Crystal record: BaSrAu4O4 (I-4m2)

BaSrAu4O4 was derived from BaAu2O2 (I41/amd; itself a constructed crystal) by replacing 50% of the Ba by Sr in an ordered pattern.

r2SCAN: meta-GGA DFT (our DFT code), gave the structure
HSE06: hybrid DFT (VASP), at the r2SCAN geometry
PBEsol: plane-wave DFT (our DFT code), relaxed for itself

Computing times, on virtual CPUs of a shared AMD EPYC server
Method | k-points | One run
r2SCAN (our DFT code) | 5×5×5 | 58 s on 1 CPU
PBEsol (our DFT code) | 5×5×5 | 37 s on 1 CPU
SCAN+rVV10 (VASP) | 5×5×5 | not given
r2SCAN+D3(BJ)-ATM (our DFT code) | 5×5×5 | 25 s on 1 CPU
HSE06 (VASP) | 3×3×3 | not given
DD-RSH-CAM (VASP) | 3×3×3 | not given
One run is the wall time to compute the 10-atom cell from scratch, at fixed geometry with those k-points, plus any analysis of its bands, orbitals and charges, which differs between methods. One run of DD-RSH-CAM (VASP) leaves out the run for its permittivity.

A machine-learned potential finds that this structure, once disturbed, distorts and gains at least 9 meV per atom.

{"space_group": "I-4m2 (No. 119)", "abc_angstrom": [5.933, 5.933, 10.44], "angles": [90, 90, 90], "sites": [["O", "4e", 0, 0, 0.2515], ["O", "4f", 0.5, 0, 0.0159], ["Sr", "2d", 0.5, 0, 0.25], ["Ba", "2b", 0, 0, 0.5], ["Au", "8i", 0, 0.251, 0.1194]]}

Ba has 6 O at 2.59 to 2.97 Å.

Property | r2SCAN | HSE06 | PBEsol
Band gap (eV) | 1.98 | 2.51 | 1.38
Formation energy (eV/atom) | −1.249 | n/a | −1.129
Volume per atom (Å³) | 18.38 | n/a | 17.84
Harmonic-mean electron mass (m_e) | 0.200 | n/a | 0.134
Harmonic-mean hole mass (m_e) | 0.42 | n/a | 0.31
Mean electronic permittivity | 6.00 | n/a | 7.04

In r2SCAN the gap is direct; the conduction edge is mainly Au p. The hybrid DD-RSH-CAM in the program VASP disagrees on the band gap, giving 3.29 eV.

At 0 K, r2SCAN finds it unstable, with imaginary vibration at the zone centre (down to 96i cm⁻¹).